Relaxed structures from a DFT study of B on Ge's site next to interstitial F in Ge (Fd-3m); at the measured lattice

They can include metastable forms, forms that only their symmetry keeps from distorting, and reference structures, such as a clean host or a free molecule. Many lattices were held, and may come from another functional. Learned potentials proposed many of the starting structures, and made any amorphous part.

A supercell with the defect (1 B, 1 F and 215 Ge atoms), relaxed in r2SCAN:
217
Lattice="-16.9712 0.0001 0 -0.0001 16.9732 0 0 0 -16.9735" pbc="T T T"
F -16.932 11.353 -16.85
Ge -16.257 0.697 -16.257
Ge -10.613 0.701 -16.258
Ge -4.928 0.682 -16.262
Ge -13.438 3.537 -16.265
Ge -7.796 3.519 -16.263
Ge -2.123 3.527 -16.264
Ge -4.996 6.319 -16.262
Ge -16.274 6.357 -16.273
Ge -10.632 6.386 -16.262
Ge -2.227 9.088 -16.257
Ge -7.788 9.192 -16.264
Ge -10.617 12.029 -16.257
Ge -4.958 12.013 -16.273
Ge -7.778 14.849 -16.265
Ge -13.497 9.288 -16.24
Ge -2.027 14.79 -16.24
Ge -13.423 14.864 -16.234
B -16.045 12.241 -16.032
Ge -6.347 2.115 -14.858
Ge -0.7 2.118 -14.853
Ge -14.849 4.956 -14.854
Ge -9.2 4.967 -14.858
Ge -3.528 4.954 -14.855
Ge -12.064 7.821 -14.867
Ge -6.361 7.787 -14.855
Ge -0.683 7.796 -14.856
Ge -9.196 10.615 -14.853
Ge -3.52 10.633 -14.857
Ge -14.897 10.844 -14.906
Ge -6.359 13.438 -14.854
Ge -0.472 13.39 -14.906
Ge -3.494 16.223 -14.866
Ge -12.011 2.136 -14.849
Ge -11.997 13.462 -14.828
Ge -14.825 16.29 -14.828
Ge -9.179 16.276 -14.849
Ge -16.234 9.287 -13.501
Ge -2.028 12.052 -13.502
Ge -13.421 0.73 -13.423
Ge -7.764 0.712 -13.435
Ge -2.115 0.694 -13.444
Ge -16.264 3.538 -13.438
Ge -4.943 3.535 -13.44
Ge -10.602 3.55 -13.435
Ge -13.442 6.381 -13.443
Ge -7.78 6.372 -13.44
Ge -2.114 6.381 -13.445
Ge -10.62 9.201 -13.444
Ge -4.934 9.201 -13.445
Ge -7.776 12.023 -13.438
Ge -13.411 12.057 -13.409
Ge -4.934 14.845 -13.443
Ge -16.23 14.876 -13.409
Ge -10.584 14.866 -13.423
Ge -14.863 7.821 -12.068
Ge -3.494 13.424 -12.068
Ge -14.844 2.137 -12.015
Ge -9.186 2.128 -12.025
Ge -3.53 2.112 -12.034
Ge -12.026 4.965 -12.029
Ge -6.364 4.951 -12.034
Ge -0.705 4.959 -12.033
Ge -9.202 7.785 -12.034
Ge -3.528 7.787 -12.026
Ge -12.015 10.619 -12.019
Ge -6.355 10.611 -12.032
Ge -0.7 10.616 -12.037
Ge -9.178 13.442 -12.015
Ge -14.822 13.465 -11.996
Ge -12.009 16.278 -12.014
Ge -6.35 16.262 -12.029
Ge -0.696 16.273 -12.018
Ge -16.255 0.709 -10.606
Ge -10.598 0.716 -10.599
Ge -4.945 0.703 -10.611
Ge -7.776 3.538 -10.609
Ge -2.119 3.531 -10.622
Ge -13.433 3.551 -10.602
Ge -16.261 6.386 -10.632
Ge -10.611 6.37 -10.611
Ge -4.951 6.364 -10.621
Ge -13.443 9.2 -10.621
Ge -7.783 9.196 -10.622
Ge -2.112 9.203 -10.617
Ge -16.257 12.03 -10.618
Ge -10.606 12.032 -10.607
Ge -4.928 12.026 -10.632
Ge -2.115 14.844 -10.621
Ge -13.419 14.868 -10.582
Ge -7.764 14.854 -10.602
Ge -12.022 2.128 -9.189
Ge -6.363 2.117 -9.2
Ge -0.706 2.117 -9.204
Ge -3.538 4.943 -9.21
Ge -14.854 4.968 -9.201
Ge -9.197 4.951 -9.2
Ge -12.032 7.785 -9.205
Ge -6.371 7.777 -9.21
Ge -0.705 7.783 -9.206
Ge -14.848 10.616 -9.201
Ge -9.198 10.609 -9.204
Ge -3.533 10.61 -9.206
Ge -12.009 13.443 -9.181
Ge -6.347 13.433 -9.201
Ge -0.699 13.439 -9.201
Ge -14.844 16.278 -9.181
Ge -9.186 16.265 -9.189
Ge -3.53 16.255 -9.205
Ge -13.433 0.713 -7.763
Ge -7.777 0.705 -7.776
Ge -2.119 0.695 -7.786
Ge -16.261 3.523 -7.791
Ge -10.609 3.538 -7.776
Ge -4.951 3.529 -7.786
Ge -13.44 6.372 -7.778
Ge -7.786 6.363 -7.786
Ge -2.123 6.357 -7.798
Ge -16.263 9.193 -7.788
Ge -10.619 9.196 -7.786
Ge -4.958 9.192 -7.798
Ge -13.437 12.024 -7.779
Ge -7.792 12.026 -7.791
Ge -2.122 12.024 -7.789
Ge -4.943 14.847 -7.778
Ge -16.263 14.851 -7.779
Ge -10.602 14.854 -7.763
Ge -9.198 2.117 -6.365
Ge -3.539 2.108 -6.375
Ge -12.031 4.949 -6.366
Ge -6.373 4.942 -6.375
Ge -0.715 4.928 -6.391
Ge -14.852 7.789 -6.362
Ge -9.207 7.776 -6.375
Ge -3.55 7.765 -6.391
Ge -12.026 10.612 -6.363
Ge -6.387 10.6 -6.391
Ge -0.71 10.605 -6.38
Ge -14.847 13.44 -6.364
Ge -3.526 13.435 -6.362
Ge -12.025 16.263 -6.351
Ge -6.365 16.257 -6.366
Ge -0.704 16.262 -6.363
Ge -14.854 2.116 -6.348
Ge -9.198 13.433 -6.347
Ge -4.952 0.694 -4.951
Ge -7.786 3.528 -4.951
Ge -2.124 3.518 -4.959
Ge -16.263 6.326 -4.988
Ge -10.621 6.363 -4.951
Ge -4.961 6.354 -4.961
Ge -7.797 9.191 -4.959
Ge -2.137 9.178 -4.985
Ge -16.27 12.017 -4.96
Ge -4.99 12.024 -4.988
Ge -16.262 0.682 -4.928
Ge -10.611 0.703 -4.942
Ge -13.44 3.536 -4.939
Ge -13.44 9.203 -4.937
Ge -10.632 12.025 -4.928
Ge -13.442 14.845 -4.934
Ge -7.779 14.848 -4.939
Ge -2.112 14.847 -4.937
Ge -3.55 4.927 -3.552
Ge -0.737 7.715 -3.603
Ge -6.388 7.765 -3.552
Ge -3.6 10.579 -3.603
Ge -12.031 2.112 -3.53
Ge -6.373 2.107 -3.54
Ge -0.706 2.113 -3.537
Ge -9.207 4.942 -3.54
Ge -14.851 4.956 -3.527
Ge -12.022 7.787 -3.532
Ge -14.848 10.636 -3.527
Ge -9.201 10.609 -3.537
Ge -12.064 13.423 -3.496
Ge -6.359 13.436 -3.527
Ge -0.68 13.439 -3.527
Ge -14.864 16.224 -3.496
Ge -9.202 16.256 -3.529
Ge -3.529 16.265 -3.532
Ge -16.245 9.099 -2.221
Ge -2.216 12.041 -2.221
Ge -13.443 0.694 -2.114
Ge -7.785 0.694 -2.116
Ge -2.115 0.701 -2.114
Ge -16.264 3.527 -2.121
Ge -10.62 3.529 -2.116
Ge -4.96 3.518 -2.123
Ge -2.14 6.332 -2.137
Ge -13.441 6.38 -2.111
Ge -7.797 6.355 -2.123
Ge -10.613 9.2 -2.114
Ge -4.983 9.176 -2.137
Ge -7.788 12.023 -2.121
Ge -10.621 14.844 -2.114
Ge -4.935 14.846 -2.112
Ge -13.498 12.048 -2.028
Ge -16.239 14.789 -2.028
Ge -1.069 10.247 -1.073
Ge -14.85 2.117 -0.702
Ge -9.205 2.109 -0.705
Ge -3.535 2.113 -0.708
Ge -6.394 4.921 -0.715
Ge -0.712 4.939 -0.714
Ge -12.027 4.957 -0.705
Ge -3.611 7.704 -0.735
Ge -14.85 7.794 -0.682
Ge -9.201 7.781 -0.708
Ge -12.029 10.615 -0.704
Ge -6.376 10.603 -0.714
Ge -9.198 13.437 -0.702
Ge -3.521 13.436 -0.682
Ge -12.025 16.262 -0.695
Ge -6.357 16.26 -0.705
Ge -0.701 16.258 -0.704
Ge -14.916 13.371 -0.476

A supercell with the defect (1 B, 1 F and 439 Ge atoms), relaxed in r2SCAN:
441
Lattice="-14.1427 8.4867 16.9735 -8.4855 -16.9732 -14.1446 5.6571 -5.6578 22.6313" pbc="T T T"
Ge -7.78 -13.44 -10.609
Ge -12.023 -14.851 -9.195
Ge -7.778 -16.268 -7.78
Ge -10.61 -13.436 -7.78
Ge -6.363 -17.683 -6.365
Ge -9.192 -14.851 -6.365
Ge -12.023 -12.019 -6.365
Ge -6.363 -12.023 -6.364
Ge -13.442 -13.435 -4.954
Ge -10.608 -10.608 -4.951
Ge -4.95 -10.607 -4.951
Ge -7.779 -13.436 -4.95
Ge -12.025 -14.85 -3.538
Ge -6.365 -14.852 -3.536
Ge -14.844 -12.018 -3.531
Ge -9.194 -12.022 -3.536
Ge -12.014 -9.192 -3.531
Ge -6.365 -9.193 -3.536
Ge -3.536 -6.365 -3.537
Ge -7.777 -16.27 -2.122
Ge -10.608 -13.438 -2.123
Ge -4.952 -13.437 -2.122
Ge -13.433 -10.606 -2.119
Ge -7.779 -10.61 -2.122
Ge -10.604 -7.779 -2.118
Ge -4.95 -7.78 -2.123
Ge -2.122 -4.951 -2.124
Ge -6.355 -17.687 -0.709
Ge -9.19 -14.853 -0.707
Ge -12.02 -12.021 -0.706
Ge -6.362 -12.022 -0.707
Ge -14.844 -9.192 -0.699
Ge -9.191 -9.193 -0.705
Ge -3.534 -9.193 -0.708
Ge -6.363 -6.365 -0.706
Ge -3.535 -3.536 -0.707
Ge -10.606 -16.267 0.706
Ge -4.948 -16.268 0.706
Ge -13.437 -13.437 0.704
Ge -7.777 -13.437 0.706
Ge -16.266 -10.608 0.707
Ge -10.608 -10.609 0.706
Ge -4.949 -10.608 0.706
Ge -13.433 -7.779 0.711
Ge -7.779 -7.78 0.706
Ge -2.121 -7.779 0.705
Ge -10.608 -4.952 0.707
Ge -4.95 -4.951 0.706
Ge -2.123 -2.122 0.706
Ge -9.191 -17.681 2.121
Ge -12.021 -14.851 2.121
Ge -6.363 -14.853 2.121
Ge -14.849 -12.021 2.122
Ge -9.193 -12.022 2.121
Ge -3.535 -12.024 2.121
Ge -17.676 -9.193 2.122
Ge -12.019 -9.193 2.124
Ge -6.364 -9.194 2.122
Ge -14.848 -6.365 2.123
Ge -9.192 -6.364 2.123
Ge -3.535 -6.365 2.122
Ge -6.364 -3.536 2.123
Ge -0.707 -3.536 2.121
Ge -3.537 -0.707 2.122
Ge -4.947 -19.097 3.534
Ge -7.78 -16.265 3.536
Ge -10.608 -13.437 3.536
Ge -4.952 -13.437 3.535
Ge -19.092 -10.608 3.535
Ge -13.434 -10.609 3.536
Ge -7.779 -10.608 3.536
Ge -2.124 -10.608 3.534
Ge -21.923 -7.779 3.535
Ge -16.263 -7.78 3.536
Ge -10.605 -7.781 3.536
Ge -4.951 -7.779 3.535
Ge -13.434 -4.952 3.537
Ge -7.778 -4.952 3.536
Ge -2.122 -4.95 3.535
Ge -10.605 -2.125 3.534
Ge -4.951 -2.121 3.536
Ge -2.123 0.706 3.535
Ge -3.533 -20.514 4.947
Ge -6.362 -17.682 4.95
Ge -17.677 -12.024 4.949
Ge -3.537 -14.853 4.952
Ge -9.192 -14.849 4.952
Ge -12.019 -12.022 4.952
Ge -6.365 -12.022 4.952
Ge -20.507 -9.194 4.95
Ge -14.849 -9.195 4.95
Ge -9.192 -9.195 4.952
Ge -3.536 -9.193 4.951
Ge -17.678 -6.365 4.95
Ge -12.02 -6.368 4.952
Ge -6.363 -6.366 4.951
Ge -0.708 -6.364 4.952
Ge -14.85 -3.538 4.95
Ge -9.191 -3.538 4.951
Ge -3.536 -3.536 4.951
Ge -6.366 -0.704 4.951
Ge -0.707 -0.707 4.951
Ge -10.608 -16.265 6.365
Ge -4.954 -16.266 6.369
Ge -13.435 -13.438 6.365
Ge -7.78 -13.436 6.368
Ge -2.124 -13.437 6.365
Ge -16.264 -10.61 6.364
Ge -10.607 -10.61 6.369
Ge -4.952 -10.608 6.365
Ge -19.093 -7.78 6.365
Ge -13.438 -7.783 6.368
Ge -7.778 -7.781 6.365
Ge -2.124 -7.779 6.364
Ge -16.265 -4.952 6.364
Ge -10.608 -4.951 6.365
Ge -4.95 -4.951 6.365
Ge 0.706 -4.949 6.367
Ge -13.437 -2.125 6.364
Ge -7.78 -2.12 6.365
Ge -2.125 -2.119 6.365
Ge -4.968 0.725 6.367
Ge -9.194 -17.678 7.782
Ge -3.538 -17.683 7.78
Ge -6.372 -14.854 7.788
Ge -12.019 -14.85 7.781
Ge -14.848 -12.025 7.782
Ge -9.194 -12.025 7.786
Ge -3.538 -12.023 7.78
Ge -17.679 -9.196 7.779
Ge -12.023 -9.202 7.789
Ge -6.365 -9.195 7.781
Ge -0.71 -9.194 7.78
Ge -20.506 -6.366 7.78
Ge -14.851 -6.365 7.78
Ge -9.192 -6.366 7.781
Ge -3.536 -6.365 7.78
Ge -17.676 -3.537 7.78
Ge -12.021 -3.536 7.781
Ge -6.363 -3.535 7.781
Ge -0.708 -3.534 7.781
Ge -14.843 -0.705 7.78
Ge -9.192 -0.704 7.781
Ge -3.543 -0.699 7.779
Ge -6.4 2.157 7.769
Ge -4.954 -19.095 9.194
Ge -7.795 -16.265 9.213
Ge -2.125 -16.268 9.194
Ge -10.609 -13.439 9.204
Ge -4.952 -13.438 9.195
Ge -19.093 -10.612 9.194
Ge -13.434 -10.627 9.213
Ge -7.779 -10.609 9.197
Ge -2.123 -10.61 9.193
Ge -16.265 -7.782 9.193
Ge -10.608 -7.78 9.196
Ge -4.951 -7.779 9.194
Ge 0.704 -7.779 9.192
Ge -19.092 -4.952 9.194
Ge -13.437 -4.951 9.193
Ge -2.122 -4.95 9.194
Ge -7.78 -4.949 9.195
Ge -16.261 -2.122 9.193
Ge -10.607 -2.12 9.193
Ge -4.951 -2.118 9.194
Ge 0.708 -2.123 9.196
Ge -13.426 0.72 9.19
Ge -7.782 0.718 9.191
Ge -2.123 0.709 9.194
Ge -3.537 -20.509 10.609
Ge -6.365 -17.681 10.61
Ge -9.229 -14.863 10.642
Ge -3.535 -14.852 10.609
Ge -12.032 -12.059 10.644
Ge -17.677 -12.022 10.612
Ge -6.367 -12.026 10.612
Ge -0.707 -12.024 10.608
Ge -14.851 -9.197 10.61
Ge -9.198 -9.198 10.612
Ge -3.536 -9.194 10.61
Ge -17.678 -6.367 10.609
Ge -12.023 -6.365 10.61
Ge -6.367 -6.366 10.61
Ge -0.707 -6.364 10.611
Ge -14.849 -3.537 10.609
Ge -9.193 -3.534 10.61
Ge -3.538 -3.535 10.609
Ge 2.126 -3.537 10.612
Ge -17.676 -0.707 10.607
Ge -12.018 -0.703 10.606
Ge -6.367 -0.703 10.607
Ge -0.709 -0.708 10.609
Ge -14.844 2.126 10.609
Ge -9.204 2.155 10.573
Ge -7.78 -19.089 12.027
Ge -4.951 -16.266 12.023
Ge -7.786 -13.442 12.024
Ge -2.122 -13.438 12.022
Ge -16.261 -10.611 12.027
Ge -10.612 -10.617 12.025
Ge -4.952 -10.61 12.022
Ge 0.705 -10.61 12.022
Ge -19.093 -7.781 12.023
Ge -13.435 -7.782 12.023
Ge -7.782 -7.782 12.023
Ge -2.123 -7.78 12.022
Ge -16.264 -4.951 12.024
Ge -10.607 -4.951 12.022
Ge -4.953 -4.95 12.022
Ge 0.707 -4.952 12.022
Ge -13.435 -2.12 12.02
Ge -7.78 -2.118 12.022
Ge -2.124 -2.122 12.023
Ge -16.263 0.709 12.019
Ge -10.604 0.726 12.006
Ge -4.952 0.709 12.021
Ge -13.43 3.543 12.018
Ge -7.782 3.539 12.017
Ge -10.664 -16.235 12.11
Ge -13.405 -13.494 12.112
Ge -9.2 -17.677 13.439
Ge -3.535 -17.681 13.436
Ge -6.366 -14.853 13.439
Ge -0.706 -14.851 13.437
Ge -14.846 -12.029 13.439
Ge -9.193 -12.024 13.442
Ge -3.536 -12.023 13.437
Ge -17.676 -9.195 13.438
Ge -12.02 -9.196 13.439
Ge -6.365 -9.195 13.439
Ge -0.708 -9.193 13.438
Ge -14.849 -6.365 13.438
Ge -9.191 -6.365 13.438
Ge -3.536 -6.364 13.439
Ge 2.124 -6.365 13.438
Ge -17.68 -3.536 13.438
Ge -12.02 -3.535 13.438
Ge -6.363 -3.534 13.437
Ge -0.706 -3.535 13.439
Ge -14.851 -0.707 13.435
Ge -9.195 -0.697 13.431
Ge -3.535 -0.706 13.436
Ge -12.023 2.124 13.435
Ge -6.368 2.125 13.435
Ge -9.194 4.954 13.435
Ge -12.087 -14.919 13.666
Ge -10.608 -2.118 14.847
Ge -13.437 0.707 14.849
Ge -7.78 0.708 14.849
Ge -10.608 3.537 14.849
Ge -13.436 6.365 14.85
Ge -7.785 -16.262 14.856
Ge -2.123 -16.265 14.852
Ge -16.175 -13.493 14.882
Ge -10.593 -13.422 14.877
Ge -4.951 -13.437 14.851
Ge 0.707 -13.434 14.851
Ge -19.074 -10.624 14.854
Ge -13.43 -10.614 14.854
Ge -7.779 -10.61 14.852
Ge -2.122 -10.608 14.851
Ge -16.264 -7.781 14.851
Ge -10.606 -7.779 14.85
Ge -4.949 -7.781 14.85
Ge 0.708 -7.779 14.85
Ge -13.437 -4.951 14.85
Ge -7.777 -4.95 14.85
Ge -2.119 -4.951 14.851
Ge -16.266 -2.121 14.85
Ge -4.948 -2.121 14.85
Ge 0.711 -2.122 14.851
Ge -14.618 -14.901 16.215
Ge -9.171 -14.83 16.286
Ge -3.536 -14.85 16.267
Ge -17.644 -12.059 16.255
Ge -12 -12.002 16.287
Ge -6.356 -12.017 16.266
Ge -0.708 -12.021 16.267
Ge -14.847 -9.196 16.265
Ge -9.187 -9.189 16.266
Ge -3.533 -9.192 16.267
Ge 2.126 -9.192 16.263
Ge -17.677 -6.364 16.266
Ge -12.021 -6.365 16.265
Ge -6.362 -6.364 16.265
Ge -0.704 -6.364 16.267
Ge -14.85 -3.535 16.266
Ge -9.193 -3.535 16.264
Ge -3.534 -3.537 16.265
Ge 2.128 -3.539 16.264
Ge -12.022 -0.706 16.266
Ge -6.364 -0.707 16.265
Ge -14.848 2.122 16.265
Ge -9.193 2.124 16.266
Ge -12.019 4.951 16.265
Ge -10.581 -16.235 17.706
Ge -13.406 -13.411 17.706
Ge -7.76 -13.424 17.691
Ge -2.122 -13.437 17.68
Ge -16.262 -10.615 17.676
Ge -10.594 -10.591 17.691
Ge -4.946 -10.607 17.68
Ge 0.708 -10.607 17.678
Ge -13.437 -7.779 17.68
Ge -7.776 -7.777 17.678
Ge -2.12 -7.779 17.68
Ge 3.554 -7.777 17.662
Ge -16.263 -4.951 17.679
Ge -10.608 -4.95 17.678
Ge 0.711 -4.951 17.679
Ge -4.95 -4.95 17.678
Ge -13.435 -2.122 17.679
Ge -7.779 -2.122 17.679
Ge -2.122 -2.122 17.679
Ge -10.606 0.707 17.679
Ge -4.951 0.707 17.679
Ge -13.434 3.537 17.679
Ge -7.777 3.535 17.679
Ge -11.999 -14.829 19.119
Ge -14.846 -12.017 19.1
Ge -9.185 -12.016 19.101
Ge -3.535 -12.022 19.096
Ge -17.675 -9.197 19.092
Ge -12.02 -9.188 19.099
Ge -6.362 -9.196 19.092
Ge -0.706 -9.194 19.095
Ge -14.85 -6.366 19.095
Ge -9.194 -6.366 19.092
Ge -3.534 -6.364 19.095
Ge 2.132 -6.367 19.087
Ge -12.023 -3.538 19.092
Ge -6.364 -3.536 19.094
Ge -0.705 -3.537 19.094
Ge -14.852 -0.708 19.091
Ge -9.193 -0.708 19.093
Ge -3.535 -0.705 19.095
Ge -12.02 2.121 19.094
Ge -6.362 2.122 19.095
Ge -16.262 -13.442 20.503
Ge -10.594 -13.424 20.529
Ge -13.434 -10.606 20.51
Ge -7.775 -10.604 20.512
Ge -2.121 -10.608 20.51
Ge -16.265 -7.782 20.509
Ge -10.608 -7.778 20.51
Ge -4.948 -7.785 20.502
Ge 0.71 -7.779 20.506
Ge -13.437 -4.953 20.508
Ge -7.779 -4.956 20.502
Ge 3.536 -4.95 20.509
Ge -2.122 -4.948 20.51
Ge -10.612 -2.123 20.502
Ge -4.95 -2.123 20.506
Ge 0.705 -2.12 20.51
Ge -13.445 0.709 20.501
Ge -7.779 0.706 20.506
Ge -10.606 3.536 20.509
Ge -13.436 6.364 20.509
Ge -14.848 -14.852 21.923
Ge -12.021 -12.016 21.93
Ge -6.364 -12.022 21.926
Ge -14.849 -9.195 21.924
Ge -9.194 -9.195 21.924
Ge -3.537 -9.194 21.926
Ge -12.024 -6.368 21.922
Ge -6.37 -6.381 21.908
Ge -0.709 -6.365 21.923
Ge 4.951 -6.365 21.925
Ge -14.852 -3.538 21.922
Ge -9.202 -3.547 21.91
Ge -3.534 -3.531 21.926
Ge 2.118 -3.537 21.924
Ge -12.039 -0.713 21.907
Ge -6.364 -0.708 21.918
Ge -9.186 2.122 21.925
Ge -12.022 4.949 21.924
Ge -13.436 -13.438 23.338
Ge -16.264 -10.609 23.337
Ge -10.607 -10.607 23.341
Ge -13.438 -7.781 23.338
Ge -7.779 -7.786 23.335
Ge -2.123 -7.779 23.341
Ge -10.612 -4.954 23.334
Ge -4.944 -4.983 23.306
Ge 0.703 -4.951 23.338
Ge -13.444 -2.121 23.334
Ge -7.789 -2.132 23.309
Ge -2.122 -2.114 23.348
Ge -10.641 0.714 23.304
Ge -4.953 0.705 23.334
Ge -7.772 3.534 23.349
Ge -9.204 -6.38 24.742
Ge -6.391 -3.597 24.692
Ge -12.037 -3.547 24.743
Ge -9.256 -0.736 24.69
Ge -14.849 -12.023 24.754
Ge -12.023 -9.195 24.754
Ge -6.362 -9.196 24.753
Ge -14.854 -6.368 24.752
Ge -3.534 -6.362 24.759
Ge -0.704 -3.532 24.756
Ge -3.53 -0.681 24.764
Ge -12.021 2.124 24.758
Ge -6.337 2.127 24.765
Ge -4.927 -2.214 26.071
Ge -7.872 0.729 26.07
Ge -13.437 -10.61 26.166
Ge -10.612 -7.787 26.166
Ge -13.445 -4.956 26.167
Ge -7.79 -4.978 26.155
Ge -2.125 -4.936 26.176
Ge -10.635 -2.134 26.156
Ge -10.596 3.532 26.177
Ge -6.723 -1.065 27.218
Ge -14.854 -9.198 27.581
Ge -12.042 -6.386 27.576
Ge -6.365 -6.371 27.58
Ge -9.262 -3.606 27.554
Ge -3.534 -3.522 27.61
Ge -12.027 -0.709 27.58
Ge -9.177 2.122 27.609
F -5.614 0.041 28.411
Ge -13.445 -7.79 28.998
Ge -10.645 -4.988 29.003
Ge -4.955 -4.955 28.993
Ge -7.879 -2.222 29.007
Ge -2.178 -2.032 29.027
Ge -10.611 0.702 28.991
B -4.729 0.927 29.23
Ge -12.019 -3.531 30.412
Ge -6.339 -3.521 30.41
Ge -9.176 -0.68 30.409
Ge -3.585 -0.476 30.361
Ge -10.594 -2.111 31.82
Ge -4.919 -2.033 31.766
Ge -7.688 0.74 31.767
Ge -10.597 3.533 31.822
Ge -6.359 -0.704 33.231
Ge -9.158 2.11 33.203
Ge -4.946 0.713 34.649
Ge -9.192 -0.707 36.066
